Relaxed surfaces of Ba3HgMn2S6O24 (P312)

Miller indices refer to the conventional cell with roughly a = 8.8 Å, c = 7.8 Å. A slab's termination, or an adsorbate's site, needn't be the most stable one. Unless it was free, the lattice is the bulk crystal's, which may come from another functional.

A (11-22) slab (12 Ba, 4 Hg, 8 Mn, 96 O and 24 S atoms, net moment 40 μB), relaxed in r2SCAN+U with the first 60 atoms held:
144
Lattice="11.7506 0 0 0 15.1764 0 0 0 27.6738" pbc="T T F"
O 0.103 2.616 11.745
O 0.136 12.587 11.715
O 0.025 7.562 11.814
S 8.015 2.557 11.915
S 8.072 7.605 11.863
S 8.036 12.603 11.896
O 2.418 2.974 12.311
O 2.302 8.083 12.269
Ba 10.434 0 12.377
Mn 4.559 2.529 12.377
O 6.699 2.974 12.444
Ba 10.434 5.059 12.377
Hg 4.559 7.588 12.377
Ba 10.434 10.118 12.377
Mn 4.559 12.647 12.377
O 2.403 13.055 12.377
O 6.714 13.055 12.378
O 6.815 8.083 12.486
S 1.102 2.557 12.84
S 1.045 7.605 12.891
O 9.092 7.562 12.941
S 1.081 12.603 12.859
O 9.014 2.616 13.01
O 8.981 12.587 13.04
O 1.156 1.147 13.293
O 1.174 11.239 13.422
O 1.197 6.246 13.455
O 5.25 0.963 13.738
O 5.18 11.051 13.748
O 5.334 5.946 13.81
O 0.67 3.463 13.926
O 0.6 8.551 13.936
O 0.517 13.535 13.864
O 4.653 13.834 14.219
O 4.676 3.651 14.251
O 4.694 8.735 14.381
O 8.62 4.999 14.634
O 8.587 10.204 14.664
O 8.509 15.15 14.733
S 4.805 0.016 14.783
S 4.769 5.014 14.815
S 4.748 10.146 14.834
O 10.786 0.495 15.188
O 10.902 10.562 15.23
Hg 1.292 0 15.296
Ba 7.167 2.529 15.296
Mn 1.292 5.059 15.296
O 3.447 5.467 15.297
O 10.887 5.467 15.296
Ba 7.167 7.588 15.296
Mn 1.292 10.118 15.296
Ba 7.167 12.647 15.296
O 3.548 0.495 15.405
O 3.432 10.562 15.363
S 9.528 0.016 15.81
S 9.565 5.014 15.778
S 9.586 10.146 15.759
O 5.747 10.204 15.929
O 5.825 15.15 15.86
O 5.714 4.999 15.959
O 11.658 0.932 7.924
O 11.715 6.043 7.906
O 11.714 11.119 7.891
O 11.135 8.778 8.251
O 11.21 3.701 8.362
O 11.009 13.807 8.435
S 11.164 5.078 8.847
S 11.103 10.136 8.781
S 11.131 15.174 8.904
O 5.668 0.001 8.997
O 3.464 4.579 9.113
O 3.419 9.903 9.146
O 5.809 10.397 9.121
O 9.695 10.54 9.125
O 5.822 5.126 9.249
O 9.749 5.451 9.221
O 3.303 14.971 9.241
Hg 7.724 0.078 9.338
O 9.782 0.519 9.446
Ba 1.631 2.518 9.411
Ba 1.554 7.641 9.43
Ba 1.606 12.596 9.414
Mn 7.8 5.045 9.642
Mn 7.765 10.146 9.636
S 4.511 0.146 9.997
S 4.509 5.135 9.981
S 4.555 10.371 9.953
O 0.271 0.037 10.121
O 0.23 5.162 10.119
O 0.148 10.151 10.076
O 4.147 6.566 10.282
O 4.418 1.573 10.42
O 4.249 11.773 10.401
O 8.456 3.455 10.815
O 8.507 8.507 10.773
O 8.565 13.483 10.844
O 4.8 9.555 11.141
O 4.639 4.405 11.243
O 4.735 14.48 11.16
O 7.906 6.23 11.343
O 7.94 11.2 11.399
O 7.954 1.16 11.452
O 9.646 8.748 16.222
O 9.661 3.612 16.275
O 9.695 13.818 16.331
O 1.211 11.994 16.43
O 1.05 1.967 16.533
O 1.116 6.892 16.514
O 9.036 5.895 16.83
O 9.093 0.919 16.901
O 9.145 11.043 16.859
O 1.601 4.185 17.273
O 1.433 9.161 17.254
O 1.703 14.154 17.392
O 5.702 2.563 17.598
O 5.579 7.625 17.553
O 5.62 12.75 17.555
S 1.295 2.783 17.721
S 1.339 7.734 17.676
S 1.341 12.723 17.692
Mn 9.835 2.558 18.038
Mn 9.801 12.634 18.032
Ba 4.296 0.053 18.244
O 7.819 8.107 18.228
Ba 4.245 5.008 18.26
Hg 9.877 7.666 18.336
Ba 4.22 10.107 18.263
O 2.547 7.382 18.433
O 0.029 12.714 18.425
O 2.431 2.315 18.528
O 7.906 2.952 18.549
O 7.852 13.039 18.452
O 0.041 2.808 18.553
O 2.386 12.167 18.561
O 0.182 7.589 18.677
S 6.469 7.586 18.77
S 6.437 12.666 18.827
S 6.498 2.548 18.893
O 6.592 6.219 19.239
O 6.391 11.289 19.312
O 6.465 1.19 19.423
O 5.887 3.531 19.783
O 5.943 8.521 19.75
O 5.885 13.631 19.768

A (2-1-12) slab (12 Ba, 4 Hg, 8 Mn, 96 O and 24 S atoms, net moment 40 μB), relaxed in r2SCAN+U with the first 64 atoms held:
144
Lattice="11.7506 0 0 0 15.1764 0 0 0 27.8553" pbc="T T F"
O 6.551 6.625 11.628
O 10.851 2.121 11.691
O 6.533 11.713 11.697
O 10.918 12.202 11.683
O 10.947 7.093 11.803
S 5.427 2.574 11.986
S 5.463 7.572 11.953
S 5.406 12.619 12.004
O 5.976 3.937 12.141
O 5.85 14.03 12.108
O 6.006 8.93 12.168
Hg 7.825 0 12.468
Ba 1.95 2.529 12.468
Mn 7.825 5.059 12.468
Ba 1.95 7.588 12.468
Mn 7.825 10.118 12.468
Ba 1.95 12.647 12.468
O 9.674 3.937 12.795
O 9.645 8.93 12.768
O 9.801 14.03 12.828
S 10.245 12.619 12.932
S 10.224 2.574 12.951
S 10.188 7.572 12.983
O 4.703 7.093 13.133
O 4.8 2.121 13.246
O 9.118 11.713 13.239
O 9.1 6.625 13.308
O 4.732 12.202 13.253
O 9.162 1.642 13.399
O 1.24 0.026 13.738
O 1.162 4.973 13.808
O 1.129 10.178 13.838
O 11.255 2.59 14.018
O 11.222 12.561 14.048
O 11.144 7.614 14.117
O 3.222 9.23 14.456
O 3.284 14.213 14.547
O 3.266 4.125 14.616
O 7.652 4.614 14.603
O 7.584 9.709 14.61
O 7.681 14.681 14.722
S 2.139 5.031 14.924
S 2.16 10.162 14.905
S 2.196 15.16 14.872
O 2.583 6.441 15.028
O 2.739 1.342 15.087
O 2.71 11.525 15.06
Ba 10.434 0 15.387
Mn 4.559 2.529 15.387
Ba 10.434 5.059 15.387
Hg 4.559 7.588 15.387
Ba 10.434 10.118 15.387
Mn 4.559 12.647 15.387
O 6.378 1.342 15.687
O 6.534 6.441 15.747
O 6.408 11.525 15.714
S 6.978 5.031 15.851
S 6.957 10.162 15.87
S 6.921 15.16 15.902
O 1.436 14.681 16.052
O 5.851 4.125 16.159
O 1.465 4.614 16.172
O 1.533 9.709 16.165
O 5.833 14.213 16.227
O 7.594 15.151 8.113
O 7.49 4.563 8.183
O 7.366 10.331 8.261
O 9.431 9.085 8.513
O 2.655 9.779 8.706
O 9.706 14.055 8.73
O 2.711 14.819 8.692
O 9.776 3.922 8.822
O 2.785 4.556 8.76
O 9.041 6.233 8.92
S 8.63 4.809 9.079
S 8.529 10.077 9.133
S 8.639 14.991 9.131
O 0.814 5.868 9.271
O 0.715 0.848 9.39
Hg 10.797 7.496 9.442
O 0.624 10.935 9.378
O 9.252 11.327 9.413
O 9.236 1.114 9.499
Mn 10.945 2.356 9.584
Mn 10.926 12.539 9.564
Ba 5.229 15.142 9.621
Ba 5.224 5.022 9.651
S 1.633 9.938 9.748
Ba 5.151 10.113 9.69
S 1.695 14.986 9.741
S 1.727 4.834 9.752
O 0.964 8.62 10.038
O 0.978 13.694 9.994
O 0.971 3.577 10.069
O 7.906 14.428 10.337
O 7.973 9.54 10.424
O 8.117 4.592 10.466
O 4.535 7.62 10.782
O 4.397 2.62 10.904
O 4.442 12.56 10.863
O 2.411 0.153 11.015
O 2.411 5.245 11.028
O 2.333 10.304 11.025
O 6.467 1.636 11.514
O 5.917 9.225 16.341
O 10.05 2.716 16.83
O 9.973 7.741 16.841
O 9.973 12.833 16.827
O 7.942 4.971 16.992
O 7.987 10.208 16.951
O 7.849 0.031 17.073
O 4.411 1.951 17.431
O 4.267 12.18 17.389
O 4.478 6.84 17.518
O 11.42 1.032 17.817
O 11.412 11.165 17.786
O 11.405 6.106 17.861
S 10.751 2.35 18.107
S 10.689 7.398 18.114
S 10.656 12.422 18.103
Ba 7.232 2.525 18.165
Ba 7.155 7.553 18.234
Ba 7.16 12.61 18.205
Mn 1.458 4.951 18.291
Mn 1.439 9.944 18.271
O 3.132 3.739 18.442
O 3.148 8.702 18.357
Hg 1.587 15.084 18.414
O 0.009 3.346 18.477
O 11.669 8.436 18.465
O 11.57 13.456 18.585
S 3.855 2.489 18.722
S 3.745 7.403 18.724
S 3.754 12.397 18.777
O 3.343 13.822 18.936
O 2.608 11.51 19.033
O 9.729 2.191 19.149
O 2.678 6.466 19.126
O 9.599 12.144 19.095
O 9.673 7.23 19.164
O 2.953 1.497 19.342
O 5.018 2.743 19.594
O 4.79 7.563 19.743
O 4.894 12.151 19.673

A (10-11) slab (6 Ba, 2 Hg, 4 Mn, 48 O and 12 S atoms, net moment 20 μB), relaxed in r2SCAN+U with the first 28 atoms held:
72
Lattice="8.7621 0 0 4.381 10.9033 0 0 0 27.7494" pbc="T T F"
O 9.996 8.094 11.958
Mn 4.381 10.194 12.068
O 4.772 8.044 12.165
O 7.601 1.131 12.289
O 3.931 0.972 12.397
O 7.152 7.64 12.426
S 5.8 7.039 12.51
O 7.237 3.48 12.689
O 1.552 0.66 12.776
Ba 4.381 3.862 12.976
O 10.287 4.16 13.349
S 2.886 0.716 13.41
O 5.538 6.468 13.848
Hg 8.762 8.433 13.884
O 9.138 6.153 13.96
O 12.752 10.164 14.219
O 7.528 10.369 14.163
O 2.901 1.821 14.4
S 10.229 5.236 14.369
O 2.774 5.926 14.408
O 10.372 9.916 14.631
Ba 8.762 2.102 14.792
O 5.861 2.502 15.06
S 11.725 9.851 15.235
O 9.923 4.634 15.684
Mn 4.381 6.673 15.7
O 4.831 4.531 15.847
O 11.986 8.531 15.847
O 5.199 9.681 8.324
O 7.372 10.702 8.828
O 3.979 4.67 8.87
O 10.362 4.251 9.187
S 6.316 9.745 9.27
Ba 4.257 7.308 9.364
O 6.831 8.371 9.473
O 10.21 7.88 9.607
S 2.928 4.233 9.793
Mn 4.043 0.937 10.221
O 3.252 2.888 10.373
O 8.19 2.813 10.589
O 9.408 10.003 10.58
O 5.842 10.278 10.59
S 10.302 8.861 10.702
O 11.711 9.34 10.755
Ba 8.83 5.56 10.932
O 2.9 5.189 10.972
O 5.852 2.311 11.085
O 5.75 5.938 11.521
S 7.233 2.42 11.609
S 5.805 3.472 16.157
O 8.395 8.403 16.316
O 11.762 10.866 16.34
Ba 4.181 0.307 16.442
O 7.149 3.971 16.477
O 5.991 7.955 16.453
O 1.396 0.978 17.003
S 7.287 7.966 17.196
O 5.276 2.721 17.392
Mn 8.863 5.035 17.404
O 7.54 6.614 17.732
O 3.841 6.603 17.812
O 9.655 3.118 18.076
Ba 4.497 9.512 18.213
S 1.428 1.755 18.284
O 7.145 8.969 18.278
O 10.288 6.183 18.439
O 2.879 1.836 18.668
Hg 4.038 3.862 18.739
S 2.853 6.557 18.924
O 0.667 1.026 19.297
O 11.618 7.822 19.641
O 3.343 5.465 19.885

A (10-11) slab (6 Ba, 2 Hg, 4 Mn, 48 O and 12 S atoms, net moment 20 μB), relaxed in r2SCAN+U with the first 28 atoms held:
72
Lattice="8.7621 0 0 4.381 10.9033 0 0 0 27.7494" pbc="T T F"
O 9.996 8.094 11.958
Mn 4.381 10.194 12.068
O 4.772 8.044 12.165
O 7.601 1.131 12.289
O 3.931 0.972 12.397
O 7.152 7.64 12.426
S 5.8 7.039 12.51
O 7.237 3.48 12.689
O 1.552 0.66 12.776
Ba 4.381 3.862 12.976
O 10.287 4.16 13.349
S 2.886 0.716 13.41
O 5.538 6.468 13.848
Hg 8.762 8.433 13.884
O 9.138 6.153 13.96
O 12.752 10.164 14.219
O 7.528 10.369 14.163
O 2.901 1.821 14.4
S 10.229 5.236 14.369
O 2.774 5.926 14.408
O 10.372 9.916 14.631
Ba 8.762 2.102 14.792
O 5.861 2.502 15.06
S 11.725 9.851 15.235
O 9.923 4.634 15.684
Mn 4.381 6.673 15.7
O 4.831 4.531 15.847
O 11.986 8.531 15.847
O 5.226 9.715 8.292
O 3.976 4.689 8.855
O 7.375 10.754 8.862
O 10.364 4.249 9.188
S 6.319 9.779 9.265
Ba 4.267 7.316 9.375
O 6.843 8.411 9.468
O 10.219 7.881 9.606
S 2.934 4.242 9.785
Mn 4.104 0.965 10.236
O 3.272 2.898 10.36
O 8.194 2.812 10.59
O 9.412 10.002 10.576
O 5.805 10.293 10.576
S 10.305 8.859 10.703
O 11.714 9.343 10.758
O 2.908 5.195 10.965
Ba 8.844 5.544 10.967
O 5.857 2.307 11.078
O 5.75 5.942 11.516
S 7.238 2.42 11.61
S 5.801 3.468 16.167
O 8.408 8.409 16.297
O 11.764 10.867 16.336
O 6.004 7.964 16.428
Ba 4.195 0.319 16.454
O 7.151 3.972 16.471
O 1.387 0.98 16.995
S 7.296 7.976 17.175
O 5.282 2.723 17.394
Mn 8.851 5.031 17.404
O 7.548 6.629 17.721
O 3.864 6.631 17.816
O 9.669 3.117 18.084
Ba 4.501 9.503 18.209
S 1.422 1.746 18.281
O 7.156 8.987 18.251
O 10.31 6.164 18.396
O 2.878 1.806 18.666
Hg 3.967 3.835 18.813
S 2.851 6.585 18.908
O 0.658 1.019 19.291
O 11.562 7.875 19.583
O 3.343 5.546 19.912

A (11-20) slab (9 Ba, 3 Hg, 6 Mn, 72 O and 18 S atoms, net moment 30 μB), relaxed in r2SCAN+U with the first 52 atoms held:
108
Lattice="7.8295 0 0 0 15.1764 0 0 0 30.2206" pbc="T T F"
S 1.957 7.572 12.148
S 1.957 2.574 12.196
O 0.474 12.561 12.209
S 1.957 12.619 12.225
O 0.474 2.59 12.254
O 5.391 4.614 12.281
O 5.351 9.709 12.336
O 5.499 14.681 12.339
O 2.479 2.121 13.504
O 2.33 7.093 13.5
S 5.873 5.031 13.615
O 7.356 4.973 13.63
S 5.873 10.162 13.643
O 7.356 10.178 13.585
O 2.439 12.202 13.559
O 7.356 0.026 13.734
S 5.873 15.16 13.692
O 5.499 6.441 13.877
O 5.391 11.525 13.949
O 5.351 1.342 13.953
O 5.351 4.125 14.661
O 5.499 9.23 14.734
O 5.391 14.213 14.719
Ba 0 2.529 15.11
Mn 3.915 2.529 15.11
Ba 0 7.588 15.11
Hg 3.915 7.588 15.11
Ba 0 12.647 15.11
Mn 3.915 12.647 15.11
O 2.33 9.23 15.487
O 2.439 14.213 15.501
O 2.479 4.125 15.56
O 2.479 1.342 16.267
O 2.33 6.441 16.344
O 2.439 11.525 16.271
O 0.474 0.026 16.486
S 1.957 15.16 16.529
O 0.474 4.973 16.59
S 1.957 5.031 16.606
O 0.474 10.178 16.635
S 1.957 10.162 16.577
O 5.351 2.121 16.717
O 5.499 7.093 16.72
O 5.391 12.202 16.662
O 2.439 4.614 17.94
O 2.479 9.709 17.885
O 2.33 14.681 17.881
S 5.873 2.574 18.024
O 7.356 2.59 17.966
S 5.873 12.619 17.996
O 7.356 12.561 18.011
S 5.873 7.572 18.073
O 4.958 7.174 8.236
O 4.985 12.234 8.237
O 5.04 1.959 8.421
O 7.189 2.783 9.327
O 7.097 7.717 9.343
O 7.196 12.61 9.289
S 5.607 7.693 9.399
S 5.717 12.693 9.376
S 5.716 2.655 9.481
O 5.192 4.064 9.647
O 5.463 14.182 9.637
O 5.193 9.116 9.692
Hg 3.959 0.199 10.648
Ba 7.611 5.216 10.646
O 5.283 6.849 10.621
O 5.338 11.919 10.619
Ba 7.64 10.195 10.695
Ba 7.693 0.088 10.807
O 5.521 1.918 10.794
Mn 3.97 5.218 10.857
Mn 3.985 10.299 10.876
O 2.281 1.563 11.121
O 2.325 6.544 11.129
O 2.417 11.643 11.189
O 2.463 3.895 11.792
O 2.557 8.87 11.8
O 2.369 13.99 11.876
O 0.479 7.695 12.133
O 7.35 7.695 18.087
O 5.46 13.99 18.344
O 5.366 3.895 18.428
O 5.273 8.87 18.421
O 5.413 11.643 19.032
O 5.549 1.563 19.099
O 5.504 6.544 19.092
Mn 3.844 10.299 19.345
Ba 0.136 0.088 19.413
O 2.309 1.918 19.426
Mn 3.86 5.218 19.364
Ba 0.19 10.195 19.526
Hg 3.87 0.199 19.573
Ba 0.219 5.216 19.575
O 2.546 6.849 19.6
O 2.491 11.919 19.602
O 2.636 9.116 20.529
O 2.638 4.064 20.573
O 2.367 14.182 20.584
S 2.114 2.655 20.739
S 2.223 7.693 20.821
S 2.113 12.693 20.845
O 0.64 2.783 20.894
O 0.733 7.717 20.878
O 0.633 12.61 20.932
O 2.789 1.959 21.8
O 2.872 7.174 21.985
O 2.844 12.234 21.983
